Relaxed structures from a DFT study of the aqueous oxidation of the Ge-Si bond of Ge(SiH3)3-SiH3 (a cluster model of SiGe) by HO2⁻; 3 further explicit waters, multistep oxidation

They can include metastable forms and fragments. Learned potentials proposed many of the starting structures.

The reactants' complex (1 Ge, 19 H, 5 O and 4 Si atoms, charge -1, singlet), relaxed in B3LYP-D4 in a continuum of water:
29
pbc="F F F"
Si -2.527 2.496 1.892
Ge -0.877 1.13 0.827
Si 0.567 2.497 -0.489
Si 0.419 -0.009 2.473
Si -2.011 -0.45 -0.565
O 1.495 -0.573 -0.342
O 2.932 -0.328 -0.208
O 1.303 -3.113 0.065
O 1.118 -0.664 -2.891
O 0.423 -3.356 -2.587
H -1.891 3.527 2.756
H -3.429 1.677 2.747
H -3.37 3.202 0.888
H 1.961 2.452 0.021
H 0.553 2.096 -1.918
H 0.124 3.92 -0.428
H 0.293 -1.483 2.361
H -0.062 0.361 3.837
H 1.85 0.382 2.409
H -3.455 -0.503 -0.208
H -1.911 -0.062 -1.996
H -1.45 -1.814 -0.403
H 2.963 0.36 0.478
H 1.372 -2.097 -0.049
H 0.647 -3.24 0.766
H 0.424 -0.024 -3.104
H 1.264 -0.574 -1.881
H 0.674 -3.397 -1.636
H 0.602 -2.414 -2.815

The products' complex (1 Ge, 19 H, 5 O and 4 Si atoms, charge -1, singlet), relaxed in B3LYP-D4 in a continuum of water:
29
pbc="F F F"
Si 3.422 0.208 1.432
Ge 1.304 -0.626 0.684
Si 1.472 -2.844 -0.246
Si -0.376 -0.426 2.39
Si -2.399 -1.302 -1.238
O 0.861 0.519 -0.686
O -1.614 0.098 -1.368
O -1.612 1.562 -3.567
O 0.547 3.027 0.287
O -2.211 2.236 0.156
H 3.281 1.596 1.944
H 4.398 0.205 0.312
H 3.938 -0.66 2.523
H 2.885 -3.308 -0.201
H 0.64 -3.811 0.515
H 1.026 -2.815 -1.662
H -1.716 -0.812 1.883
H -0.016 -1.326 3.518
H -0.432 0.971 2.893
H -2.799 -1.865 -2.567
H -3.659 -1.189 -0.438
H -1.584 -2.363 -0.569
H 0.887 2.993 1.194
H -1.631 0.999 -2.737
H -1.891 2.441 -3.272
H 0.727 2.12 -0.08
H -1.317 2.616 0.279
H -0.089 0.335 -0.985
H -2.039 1.422 -0.391

An intermediate (1 Ge, 19 H, 5 O and 4 Si atoms, charge -1, singlet), relaxed in B3LYP-D4 in a continuum of water:
29
pbc="F F F"
Si 0.578 1.431 -1.186
Ge 1.158 0.662 1.034
Si 0.232 2.613 2.122
Si 3.382 1.611 0.912
Si -2.911 -0.311 1.117
O -2.254 -1.322 -0.07
O -2.07 -2.639 0.521
O 0.979 -2.471 -2.215
O 0.548 -2.663 0.496
O -1.57 -1.6 -2.739
H 1.265 0.632 -2.251
H -0.88 1.289 -1.487
H 0.895 2.857 -1.525
H 0.627 3.951 1.573
H -1.264 2.628 2.111
H 0.6 2.68 3.573
H 3.509 3.019 0.414
H 4.073 1.619 2.241
H 4.288 0.814 0.023
H -4.233 -0.836 1.528
H -3.034 0.98 0.411
H -2.004 -0.237 2.279
H -1.057 -2.697 0.538
H 0.076 -2.157 -2.47
H 1.558 -1.712 -2.388
H 0.767 -2.622 -0.469
H 0.768 -1.757 0.823
H -1.893 -1.457 -1.822
H -2.132 -2.304 -3.095

An intermediate (1 Ge, 19 H, 5 O and 4 Si atoms, charge -1, singlet), relaxed in B3LYP-D4 in a continuum of water:
29
pbc="F F F"
Si -2.057 -2.77 1.867
Ge 0.101 -2.246 0.924
Si 0.549 -4.426 -0.007
Si 1.381 -2.535 2.949
Si 0.597 0.142 -0.666
O 0.804 1.537 -1.726
O 1.852 2.406 -1.218
O 0.451 4.233 0.148
O -1.47 4.986 -1.63
O -0.957 2.889 -3.291
H -2.145 -4.025 2.679
H -3.109 -2.914 0.812
H -2.553 -1.685 2.769
H -0.304 -4.714 -1.203
H 1.959 -4.545 -0.496
H 0.352 -5.596 0.905
H 1.141 -1.428 3.926
H 2.854 -2.513 2.688
H 1.14 -3.796 3.719
H 0.235 0.814 0.6
H -0.473 -0.424 -1.516
H 1.952 -0.444 -0.724
H 1.333 3.088 -0.701
H -0.273 4.548 -0.453
H -0.003 3.819 0.898
H -1.308 4.282 -2.31
H -1.254 5.821 -2.072
H -0.295 2.383 -2.756
H -0.499 3.113 -4.115
